Relaxed structures from a DFT study of Mg on Ru's site at the basal ⟨a⟩ edge dislocation in Ru (P63/mmc)

They can include metastable forms and reference structures, such as a clean host or a free molecule. Learned potentials proposed many of the starting structures, and made any amorphous part.

The defect in the dipole's cell (MgRu743), relaxed in PBEsol with the first 500 atoms held:
744
Lattice="41.8698 0 0 0.0729 25.5336 2.3305 0 0 9.3219" pbc="T T T"
Ru 9.901 5.577 0.554
Ru 15.733 1.311 0.733
Ru 7.262 1.406 0.698
Ru 10.095 1.443 0.69
Ru 12.938 1.419 0.696
Ru 16.022 5.474 0.738
Ru 13.245 5.621 0.669
Ru 26.88 0.746 0.822
Ru 29.653 0.678 0.839
Ru 24.102 0.865 0.804
Ru 21.319 1.009 0.784
Ru 18.534 1.159 0.763
Ru 26.981 4.971 0.786
Ru 24.264 5.072 0.781
Ru 21.541 5.201 0.775
Ru 18.815 5.339 0.767
Ru 8.628 3.496 1.405
Ru 11.547 3.532 1.365
Ru 31.076 15.544 1.428
Ru 28.512 15.559 1.446
Ru 20.036 3.173 1.536
Ru 17.249 3.324 1.504
Ru 14.428 3.473 1.461
Ru 25.691 7.139 1.548
Ru 28.376 7.061 1.546
Ru 28.44 11.312 1.517
Ru 25.809 11.398 1.529
Ru 23.187 11.537 1.545
Ru 25.926 15.669 1.498
Ru 23.345 15.846 1.531
Ru 28.304 2.821 1.577
Ru 25.554 2.906 1.566
Ru 22.799 3.031 1.552
Ru 23.013 7.254 1.551
Ru 20.35 7.39 1.56
Ru 17.712 7.539 1.58
Ru 15.136 7.723 1.636
Ru 20.576 11.691 1.563
Ru 17.971 11.848 1.583
Ru 15.368 11.998 1.605
Ru 7.533 12.089 1.621
Ru 10.146 12.115 1.636
Ru 12.755 12.094 1.623
Ru 20.738 16.004 1.55
Ru 18.112 16.15 1.561
Ru 4.835 16.262 1.568
Ru 7.493 16.35 1.574
Ru 15.468 16.273 1.569
Ru 10.153 16.38 1.577
Ru 12.812 16.356 1.575
Ru 12.62 7.874 1.74
Ru 10.159 7.818 1.769
Ru 11.422 5.6 2.842
Ru 8.68 5.588 2.918
Ru 28.592 17.646 2.932
Ru 31.086 17.719 2.886
Ru 33.555 17.657 2.933
Ru 8.665 1.425 3.028
Ru 11.523 1.447 3.008
Ru 14.332 1.374 3.049
Ru 28.467 13.443 3.032
Ru 26.085 17.808 3.018
Ru 36.075 17.835 3.034
Ru 25.491 0.802 3.143
Ru 22.711 0.936 3.125
Ru 19.927 1.083 3.104
Ru 17.135 1.235 3.081
Ru 28.34 4.937 3.118
Ru 25.622 5.018 3.114
Ru 22.904 5.135 3.109
Ru 20.179 5.269 3.102
Ru 17.424 5.408 3.087
Ru 14.637 5.551 3.055
Ru 28.409 9.181 3.082
Ru 25.753 9.265 3.088
Ru 23.11 9.389 3.096
Ru 20.483 9.535 3.108
Ru 17.877 9.694 3.126
Ru 25.853 13.541 3.052
Ru 23.251 13.691 3.074
Ru 20.646 13.848 3.094
Ru 18.035 14.002 3.112
Ru 15.413 14.139 3.127
Ru 7.516 14.218 3.138
Ru 12.781 14.225 3.141
Ru 10.149 14.255 3.145
Ru 23.505 17.998 3.076
Ru 38.666 18.003 3.083
Ru 20.871 18.149 3.099
Ru 41.309 18.143 3.099
Ru 2.106 18.274 3.105
Ru 18.208 18.285 3.106
Ru 4.784 18.389 3.108
Ru 15.529 18.399 3.109
Ru 7.47 18.469 3.11
Ru 10.157 18.503 3.111
Ru 12.845 18.476 3.11
Ru 23.964 22.217 3.147
Ru 21.185 22.365 3.122
Ru 1.918 22.499 3.104
Ru 18.419 22.509 3.104
Ru 4.67 22.621 3.091
Ru 15.664 22.633 3.09
Ru 7.418 22.709 3.08
Ru 10.166 22.745 3.076
Ru 12.916 22.717 3.08
Ru 28.269 0.706 3.165
Ru 15.295 9.866 3.158
Ru 7.577 9.971 3.202
Ru 10.145 9.992 3.228
Ru 12.716 9.982 3.209
Ru 26.804 22.048 3.212
Ru 35.439 22.073 3.187
Ru 29.651 22.044 3.258
Ru 32.563 22.01 3.283
Ru 10.095 3.496 3.707
Ru 12.965 3.523 3.729
Ru 15.847 3.402 3.819
Ru 7.219 3.535 3.766
Ru 29.798 15.538 3.765
Ru 32.359 15.541 3.765
Ru 27.219 15.601 3.803
Ru 24.638 15.758 3.849
Ru 6.004 24.78 3.836
Ru 14.339 24.794 3.835
Ru 8.776 24.852 3.818
Ru 11.563 24.857 3.816
Ru 26.929 2.857 3.902
Ru 24.178 2.965 3.89
Ru 21.42 3.101 3.875
Ru 18.645 3.248 3.851
Ru 27.032 7.095 3.877
Ru 24.351 7.192 3.88
Ru 21.679 7.32 3.885
Ru 19.028 7.463 3.896
Ru 16.419 7.627 3.931
Ru 27.124 11.348 3.852
Ru 24.496 11.463 3.868
Ru 21.881 11.614 3.884
Ru 19.273 11.769 3.903
Ru 16.671 11.926 3.925
Ru 14.065 12.057 3.946
Ru 22.046 15.927 3.871
Ru 19.427 16.079 3.886
Ru 3.511 16.205 3.895
Ru 16.792 16.215 3.895
Ru 6.163 16.311 3.901
Ru 14.141 16.321 3.902
Ru 8.823 16.374 3.906
Ru 11.482 16.376 3.906
Ru 25.163 20.055 3.914
Ru 37.018 20.067 3.911
Ru 22.414 20.2 3.89
Ru 39.795 20.197 3.889
Ru 0.649 20.329 3.881
Ru 19.677 20.339 3.882
Ru 3.369 20.455 3.876
Ru 16.955 20.466 3.876
Ru 6.086 20.557 3.871
Ru 8.803 20.618 3.868
Ru 11.521 20.618 3.868
Ru 14.239 20.567 3.871
Ru 25.485 24.225 3.919
Ru 22.684 24.381 3.895
Ru 19.899 24.53 3.872
Ru 17.116 24.674 3.852
Ru 13.884 7.835 4.021
Ru 8.841 12.116 3.961
Ru 11.449 12.112 3.962
Ru 34.244 19.921 3.964
Ru 28.156 19.956 4.011
Ru 28.278 24.123 3.964
Ru 31.118 24.094 3.968
Ru 8.9 7.882 4.086
Ru 11.399 7.853 4.086
Ru 30.942 19.965 4.109
Ru 10.269 5.571 5.209
Ru 29.826 17.681 5.232
Ru 32.326 17.655 5.23
Ru 13.051 5.58 5.301
Ru 27.34 17.704 5.299
Ru 34.816 17.721 5.333
Ru 21.319 1.009 5.445
Ru 18.533 1.158 5.423
Ru 15.732 1.314 5.398
Ru 7.263 1.408 5.362
Ru 10.099 1.441 5.35
Ru 12.938 1.415 5.354
Ru 26.981 4.971 5.446
Ru 24.264 5.072 5.442
Ru 21.542 5.2 5.436
Ru 18.805 5.34 5.428
Ru 16.055 5.485 5.403
Ru 27.08 9.217 5.416
Ru 24.429 9.324 5.422
Ru 21.794 9.461 5.431
Ru 19.177 9.613 5.447
Ru 29.773 13.424 5.356
Ru 27.157 13.481 5.372
Ru 24.552 13.614 5.393
Ru 21.949 13.77 5.415
Ru 19.341 13.926 5.434
Ru 24.804 17.913 5.388
Ru 37.364 17.922 5.394
Ru 22.193 18.076 5.422
Ru 39.986 18.074 5.423
Ru 0.77 18.21 5.434
Ru 19.542 18.219 5.433
Ru 3.444 18.335 5.437
Ru 16.87 18.346 5.438
Ru 6.126 18.435 5.439
Ru 14.188 18.442 5.44
Ru 8.813 18.493 5.441
Ru 11.502 18.498 5.441
Ru 0.54 22.431 5.442
Ru 19.799 22.439 5.442
Ru 3.295 22.563 5.428
Ru 17.041 22.574 5.428
Ru 6.044 22.671 5.416
Ru 8.793 22.734 5.408
Ru 11.54 22.739 5.406
Ru 14.29 22.681 5.415
Ru 26.879 0.745 5.482
Ru 29.655 0.68 5.501
Ru 24.102 0.865 5.465
Ru 16.585 9.782 5.469
Ru 14.003 9.938 5.516
Ru 16.725 14.076 5.45
Ru 6.198 14.183 5.463
Ru 8.833 14.246 5.474
Ru 14.098 14.19 5.466
Ru 11.465 14.251 5.474
Ru 25.371 22.137 5.498
Ru 36.843 22.145 5.501
Ru 22.573 22.291 5.466
Ru 8.864 9.995 5.552
Ru 11.425 9.997 5.553
Ru 28.251 22.013 5.587
Ru 31.119 22.04 5.611
Ru 33.997 21.997 5.553
Ru 8.654 3.524 6.037
Ru 11.563 3.492 6.06
Ru 14.411 3.491 6.104
Ru 31.078 15.544 6.089
Ru 28.507 15.555 6.109
Ru 10.173 24.868 6.145
Ru 28.303 2.821 6.237
Ru 25.555 2.905 6.227
Ru 22.8 3.03 6.213
Ru 20.034 3.174 6.195
Ru 17.253 3.323 6.17
Ru 25.691 7.139 6.209
Ru 28.375 7.061 6.207
Ru 23.013 7.254 6.212
Ru 20.35 7.39 6.219
Ru 17.717 7.541 6.242
Ru 28.44 11.312 6.177
Ru 25.809 11.4 6.19
Ru 23.187 11.538 6.206
Ru 20.576 11.691 6.224
Ru 17.971 11.849 6.244
Ru 25.928 15.674 6.16
Ru 23.345 15.846 6.192
Ru 20.739 16.005 6.21
Ru 18.112 16.15 6.222
Ru 4.835 16.262 6.229
Ru 7.493 16.349 6.235
Ru 15.468 16.273 6.23
Ru 10.152 16.38 6.238
Ru 12.812 16.356 6.235
Ru 23.795 20.131 6.23
Ru 38.414 20.13 6.224
Ru 21.04 20.27 6.215
Ru 41.158 20.264 6.215
Ru 2.01 20.394 6.209
Ru 18.316 20.404 6.209
Ru 4.727 20.509 6.204
Ru 15.597 20.52 6.204
Ru 7.445 20.594 6.2
Ru 10.162 20.626 6.198
Ru 12.879 20.6 6.2
Ru 24.083 24.305 6.236
Ru 21.291 24.456 6.213
Ru 18.507 24.604 6.193
Ru 4.617 24.726 6.174
Ru 15.727 24.736 6.174
Ru 7.388 24.823 6.159
Ru 12.949 24.831 6.153
Ru 15.139 7.734 6.302
Ru 15.369 11.998 6.266
Ru 7.533 12.088 6.28
Ru 10.145 12.115 6.297
Ru 12.755 12.094 6.286
Ru 26.579 19.988 6.261
Ru 35.618 19.996 6.271
Ru 29.694 24.09 6.309
Ru 32.552 24.109 6.29
Ru 26.886 24.164 6.268
Ru 10.139 7.82 6.431
Ru 12.633 7.89 6.387
Ru 32.526 19.946 6.404
Ru 29.79 19.934 6.478
Ru 8.727 5.606 7.514
Ru 31.066 17.72 7.548
Ru 11.46 5.591 7.553
Ru 33.562 17.645 7.607
Ru 28.604 17.662 7.579
Ru 17.135 1.237 7.741
Ru 8.673 1.441 7.674
Ru 11.529 1.432 7.689
Ru 14.325 1.382 7.705
Ru 14.614 5.551 7.693
Ru 28.409 9.181 7.743
Ru 25.753 9.266 7.749
Ru 28.466 13.443 7.695
Ru 25.854 13.541 7.713
Ru 23.251 13.691 7.735
Ru 26.087 17.817 7.684
Ru 36.074 17.832 7.694
Ru 23.509 18.001 7.739
Ru 38.669 18.001 7.742
Ru 7.418 22.709 7.742
Ru 10.167 22.744 7.737
Ru 12.915 22.716 7.74
Ru 28.265 0.705 7.822
Ru 25.493 0.8 7.807
Ru 22.712 0.935 7.785
Ru 19.926 1.083 7.765
Ru 28.34 4.937 7.779
Ru 25.622 5.018 7.775
Ru 22.904 5.135 7.77
Ru 20.178 5.269 7.763
Ru 17.427 5.41 7.752
Ru 23.109 9.389 7.757
Ru 20.483 9.535 7.768
Ru 17.878 9.694 7.788
Ru 15.296 9.871 7.82
Ru 20.646 13.849 7.755
Ru 18.035 14.002 7.772
Ru 15.413 14.14 7.789
Ru 7.516 14.219 7.8
Ru 12.781 14.225 7.801
Ru 10.149 14.255 7.806
Ru 20.871 18.149 7.758
Ru 41.309 18.143 7.761
Ru 2.105 18.275 7.767
Ru 18.207 18.285 7.767
Ru 4.785 18.389 7.769
Ru 15.53 18.399 7.77
Ru 7.469 18.47 7.771
Ru 10.158 18.503 7.772
Ru 12.845 18.476 7.771
Ru 23.968 22.215 7.813
Ru 21.182 22.366 7.782
Ru 1.919 22.499 7.765
Ru 18.419 22.508 7.765
Ru 4.671 22.622 7.751
Ru 15.664 22.633 7.752
Ru 7.572 9.978 7.861
Ru 10.147 9.992 7.889
Ru 12.711 9.979 7.872
Ru 32.588 22.04 7.914
Ru 26.789 22.065 7.855
Ru 35.429 22.061 7.863
Ru 29.669 22.006 7.952
Ru 7.233 3.523 8.403
Ru 10.09 3.501 8.373
Ru 12.978 3.547 8.415
Ru 29.799 15.545 8.422
Ru 32.359 15.534 8.429
Ru 21.419 3.101 8.536
Ru 18.647 3.249 8.515
Ru 15.836 3.402 8.469
Ru 27.032 7.094 8.539
Ru 24.351 7.193 8.541
Ru 21.679 7.32 8.545
Ru 27.124 11.346 8.514
Ru 24.496 11.464 8.529
Ru 21.881 11.613 8.545
Ru 27.218 15.601 8.463
Ru 24.641 15.761 8.508
Ru 22.045 15.927 8.533
Ru 19.428 16.078 8.547
Ru 39.789 20.197 8.549
Ru 0.649 20.33 8.542
Ru 19.678 20.338 8.543
Ru 3.37 20.455 8.537
Ru 16.956 20.466 8.537
Ru 6.086 20.557 8.532
Ru 8.803 20.615 8.529
Ru 11.521 20.622 8.529
Ru 14.238 20.566 8.532
Ru 19.899 24.531 8.533
Ru 17.116 24.675 8.513
Ru 6.003 24.781 8.498
Ru 8.778 24.85 8.479
Ru 14.338 24.793 8.495
Ru 11.565 24.858 8.479
Ru 26.929 2.857 8.563
Ru 24.178 2.964 8.551
Ru 19.03 7.463 8.559
Ru 16.42 7.631 8.595
Ru 19.273 11.769 8.564
Ru 16.671 11.928 8.587
Ru 8.841 12.112 8.62
Ru 11.449 12.118 8.625
Ru 14.064 12.053 8.607
Ru 3.511 16.204 8.556
Ru 16.792 16.216 8.557
Ru 6.163 16.312 8.562
Ru 14.141 16.32 8.564
Ru 8.823 16.373 8.567
Ru 11.483 16.377 8.567
Ru 27.972 19.916 8.646
Ru 34.109 19.956 8.64
Ru 25.195 20.064 8.578
Ru 37.046 20.061 8.569
Ru 22.405 20.2 8.551
Ru 28.279 24.119 8.621
Ru 31.122 24.092 8.628
Ru 25.484 24.228 8.584
Ru 22.684 24.38 8.554
Ru 13.888 7.837 8.66
Ru 8.905 7.877 8.739
Ru 11.405 7.865 8.753
Ru 31.312 19.96 8.766
Ru 29.821 17.669 9.887
Ru 32.321 17.66 9.899
Ru 29.773 13.418 10.015
Ru 27.158 13.485 10.033
Ru 27.336 17.702 9.981
Ru 34.813 17.72 9.978
Ru 24.803 17.91 10.046
Ru 27.08 9.218 10.076
Ru 24.429 9.323 10.083
Ru 21.794 9.461 10.093
Ru 19.177 9.613 10.107
Ru 16.581 9.779 10.133
Ru 24.551 13.611 10.053
Ru 21.949 13.771 10.076
Ru 19.341 13.926 10.095
Ru 16.725 14.075 10.112
Ru 6.198 14.181 10.124
Ru 8.833 14.248 10.134
Ru 11.465 14.249 10.136
Ru 14.098 14.192 10.126
Ru 37.364 17.924 10.055
Ru 22.192 18.076 10.081
Ru 39.985 18.074 10.086
Ru 0.77 18.21 10.094
Ru 19.542 18.219 10.095
Ru 3.444 18.335 10.098
Ru 16.87 18.346 10.099
Ru 6.126 18.434 10.101
Ru 14.188 18.444 10.101
Ru 8.813 18.495 10.102
Ru 11.502 18.497 10.102
Ru 22.571 22.291 10.124
Ru 0.54 22.431 10.102
Ru 19.8 22.439 10.104
Ru 3.295 22.563 10.089
Ru 17.041 22.575 10.089
Ru 6.044 22.671 10.077
Ru 8.793 22.735 10.068
Ru 11.541 22.739 10.069
Ru 14.289 22.68 10.076
Ru 14.004 9.938 10.177
Ru 8.863 10.001 10.21
Ru 11.424 9.991 10.218
Ru 28.238 21.991 10.223
Ru 33.982 22.011 10.238
Ru 25.381 22.137 10.17
Ru 36.852 22.145 10.153
Ru 31.124 22.035 10.268
Ru 4.617 24.724 10.837
Ru 15.725 24.739 10.833
Ru 7.392 24.823 10.816
Ru 12.953 24.833 10.817
Ru 10.167 24.869 10.807
Ru 26.602 19.988 10.945
Ru 35.639 19.993 10.914
Ru 23.791 20.129 10.887
Ru 38.411 20.131 10.888
Ru 21.041 20.27 10.877
Ru 41.159 20.264 10.876
Ru 2.01 20.394 10.87
Ru 18.316 20.404 10.87
Ru 4.728 20.509 10.865
Ru 15.597 20.52 10.865
Ru 7.445 20.593 10.861
Ru 10.162 20.626 10.859
Ru 12.88 20.6 10.861
Ru 26.892 24.157 10.934
Ru 24.082 24.303 10.898
Ru 21.292 24.456 10.874
Ru 18.506 24.604 10.854
Ru 29.687 24.105 10.951
Ru 32.544 24.093 10.967
Ru 29.75 19.946 11.086
Ru 32.478 19.928 11.131
Ru 4.472 1.298 0.74
Ru 4.175 5.471 0.749
Ru 7.104 5.578 0.681
Ru 32.44 0.684 0.838
Ru 35.213 0.749 0.819
Ru 37.988 0.864 0.805
Ru 40.769 1.004 0.786
Ru 1.679 1.148 0.763
Ru 29.698 4.915 0.788
Ru 32.414 4.919 0.788
Ru 35.133 4.975 0.785
Ru 37.847 5.068 0.784
Ru 40.573 5.194 0.779
Ru 1.43 5.334 0.767
Ru 0.194 3.167 1.538
Ru 2.966 3.311 1.514
Ru 5.789 3.47 1.456
Ru 31.063 7.032 1.546
Ru 33.747 7.064 1.547
Ru 39.115 7.256 1.549
Ru 31.072 11.28 1.512
Ru 33.705 11.316 1.518
Ru 36.337 11.408 1.531
Ru 38.962 11.541 1.548
Ru 33.65 15.555 1.456
Ru 36.23 15.685 1.505
Ru 38.817 15.852 1.536
Ru 31.05 2.79 1.581
Ru 33.799 2.824 1.576
Ru 36.545 2.906 1.566
Ru 39.3 3.034 1.556
Ru 36.448 7.144 1.552
Ru 41.77 7.388 1.559
Ru 2.555 7.53 1.577
Ru 5.15 7.699 1.622
Ru 41.579 11.69 1.561
Ru 2.317 11.838 1.581
Ru 4.921 11.984 1.602
Ru 41.43 15.999 1.55
Ru 2.19 16.14 1.561
Ru 7.663 7.888 1.708
Ru 5.599 5.536 3.047
Ru 31.077 13.42 3.021
Ru 33.688 13.447 3.037
Ru 36.599 0.801 3.143
Ru 39.379 0.939 3.124
Ru 0.289 1.074 3.105
Ru 3.072 1.222 3.083
Ru 5.876 1.365 3.051
Ru 31.057 4.909 3.119
Ru 33.773 4.94 3.116
Ru 36.488 5.017 3.113
Ru 39.208 5.141 3.12
Ru 0.066 5.264 3.102
Ru 2.805 5.401 3.093
Ru 31.068 9.157 3.079
Ru 33.728 9.185 3.081
Ru 36.384 9.275 3.088
Ru 39.031 9.386 3.105
Ru 41.664 9.537 3.106
Ru 2.405 9.682 3.122
Ru 36.3 13.553 3.053
Ru 38.905 13.69 3.079
Ru 41.515 13.849 3.094
Ru 2.26 13.992 3.111
Ru 4.883 14.128 3.126
Ru 38.25 22.215 3.148
Ru 41.029 22.361 3.12
Ru 31.045 0.667 3.173
Ru 33.829 0.709 3.159
Ru 4.992 9.85 3.151
Ru 4.375 3.386 3.818
Ru 29.757 11.286 3.844
Ru 32.388 11.289 3.844
Ru 34.941 15.61 3.812
Ru 29.678 2.797 3.911
Ru 32.425 2.8 3.91
Ru 35.172 2.86 3.902
Ru 37.92 2.955 3.883
Ru 40.681 3.088 3.869
Ru 1.576 3.24 3.859
Ru 29.72 7.038 3.877
Ru 32.406 7.041 3.876
Ru 35.095 7.098 3.879
Ru 37.763 7.196 3.852
Ru 40.462 7.322 3.855
Ru 1.235 7.457 3.897
Ru 3.859 7.609 3.921
Ru 35.022 11.351 3.855
Ru 37.653 11.483 3.862
Ru 40.274 11.627 3.878
Ru 1.014 11.763 3.901
Ru 3.618 11.914 3.922
Ru 6.225 12.043 3.942
Ru 37.52 15.777 3.852
Ru 40.12 15.932 3.874
Ru 0.873 16.073 3.887
Ru 36.746 24.234 3.92
Ru 39.541 24.379 3.894
Ru 0.451 24.523 3.873
Ru 3.229 24.662 3.855
Ru 6.407 7.811 3.983
Ru 33.953 24.124 3.956
Ru 40.77 1.004 5.445
Ru 1.681 1.147 5.426
Ru 4.472 1.295 5.398
Ru 29.699 4.918 5.449
Ru 35.129 4.969 5.445
Ru 37.838 5.026 5.437
Ru 40.585 5.155 5.432
Ru 1.429 5.33 5.428
Ru 4.203 5.464 5.408
Ru 6.974 5.613 5.356
Ru 29.739 9.161 5.411
Ru 32.397 9.159 5.412
Ru 35.057 9.226 5.415
Ru 37.703 9.38 5.417
Ru 40.36 9.52 5.421
Ru 1.104 9.61 5.444
Ru 32.379 13.419 5.356
Ru 34.995 13.494 5.376
Ru 37.603 13.622 5.396
Ru 40.211 13.776 5.416
Ru 0.953 13.922 5.434
Ru 3.571 14.063 5.449
Ru 32.441 0.681 5.499
Ru 35.21 0.748 5.482
Ru 37.988 0.865 5.464
Ru 32.414 4.917 5.45
Ru 3.705 9.761 5.466
Ru 6.28 9.925 5.505
Ru 39.644 22.291 5.46
Ru 5.781 3.459 6.131
Ru 33.645 15.562 6.115
Ru 31.051 2.791 6.241
Ru 33.797 2.823 6.238
Ru 36.539 2.898 6.23
Ru 39.3 3.042 6.214
Ru 0.2 3.16 6.202
Ru 2.97 3.312 6.171
Ru 31.061 7.032 6.207
Ru 33.761 7.065 6.206
Ru 36.404 7.138 6.212
Mg 39.114 7.258 6.214
Ru 41.81 7.389 6.223
Ru 2.547 7.53 6.231
Ru 31.071 11.28 6.172
Ru 33.704 11.318 6.179
Ru 36.331 11.416 6.193
Ru 38.962 11.531 6.207
Ru 41.584 11.701 6.225
Ru 2.319 11.839 6.241
Ru 36.231 15.687 6.167
Ru 38.818 15.838 6.195
Ru 41.43 16.003 6.212
Ru 2.19 16.139 6.222
Ru 38.146 24.303 6.235
Ru 40.93 24.448 6.214
Ru 1.841 24.592 6.195
Ru 5.149 7.695 6.281
Ru 4.922 11.985 6.263
Ru 35.34 24.164 6.268
Ru 7.671 7.877 6.382
Ru 3.073 1.222 7.745
Ru 5.872 1.363 7.714
Ru 5.576 5.54 7.726
Ru 31.069 9.156 7.739
Ru 33.729 9.186 7.744
Ru 36.393 9.263 7.746
Ru 31.075 13.42 7.682
Ru 33.688 13.446 7.696
Ru 36.301 13.543 7.716
Ru 38.905 13.699 7.739
Ru 31.05 0.666 7.833
Ru 33.825 0.71 7.824
Ru 36.6 0.81 7.803
Ru 39.379 0.935 7.786
Ru 0.288 1.081 7.766
Ru 31.058 4.91 7.779
Ru 33.774 4.939 7.78
Ru 36.498 5.027 7.772
Ru 39.211 5.09 7.786
Ru 0.052 5.272 7.763
Ru 2.808 5.4 7.753
Ru 39.029 9.449 7.77
Ru 41.656 9.523 7.765
Ru 2.404 9.686 7.785
Ru 4.991 9.846 7.811
Ru 41.513 13.839 7.757
Ru 2.259 13.992 7.772
Ru 4.883 14.127 7.787
Ru 38.255 22.218 7.805
Ru 41.027 22.356 7.782
Ru 40.686 3.089 8.542
Ru 1.575 3.243 8.515
Ru 4.367 3.387 8.487
Ru 29.72 7.039 8.538
Ru 32.406 7.04 8.537
Ru 35.093 7.099 8.538
Ru 29.757 11.287 8.504
Ru 32.388 11.287 8.505
Ru 35.023 11.349 8.513
Ru 37.647 11.482 8.535
Ru 40.277 11.627 8.547
Ru 34.94 15.609 8.471
Ru 37.521 15.773 8.514
Ru 40.121 15.931 8.534
Ru 0.873 16.07 8.547
Ru 0.45 24.519 8.534
Ru 3.23 24.662 8.516
Ru 29.678 2.797 8.571
Ru 32.424 2.8 8.571
Ru 35.175 2.864 8.562
Ru 37.916 2.956 8.555
Ru 37.757 7.194 8.568
Ru 40.47 7.323 8.574
Ru 1.239 7.457 8.552
Ru 3.859 7.608 8.584
Ru 1.013 11.76 8.561
Ru 3.619 11.912 8.582
Ru 6.224 12.047 8.604
Ru 33.955 24.126 8.622
Ru 36.746 24.229 8.578
Ru 39.542 24.389 8.555
Ru 6.41 7.811 8.658
Ru 32.38 13.423 10.019
Ru 34.997 13.487 10.035
Ru 29.738 9.159 10.072
Ru 32.398 9.162 10.072
Ru 35.058 9.222 10.076
Ru 37.71 9.335 10.084
Ru 40.35 9.47 10.093
Ru 1.103 9.607 10.103
Ru 3.702 9.763 10.126
Ru 37.603 13.624 10.059
Ru 40.21 13.775 10.08
Ru 0.952 13.92 10.094
Ru 3.57 14.062 10.11
Ru 39.642 22.287 10.123
Ru 6.283 9.923 10.167
Ru 35.346 24.168 10.926
Ru 38.145 24.304 10.896
Ru 40.931 24.447 10.874
Ru 1.84 24.593 10.855
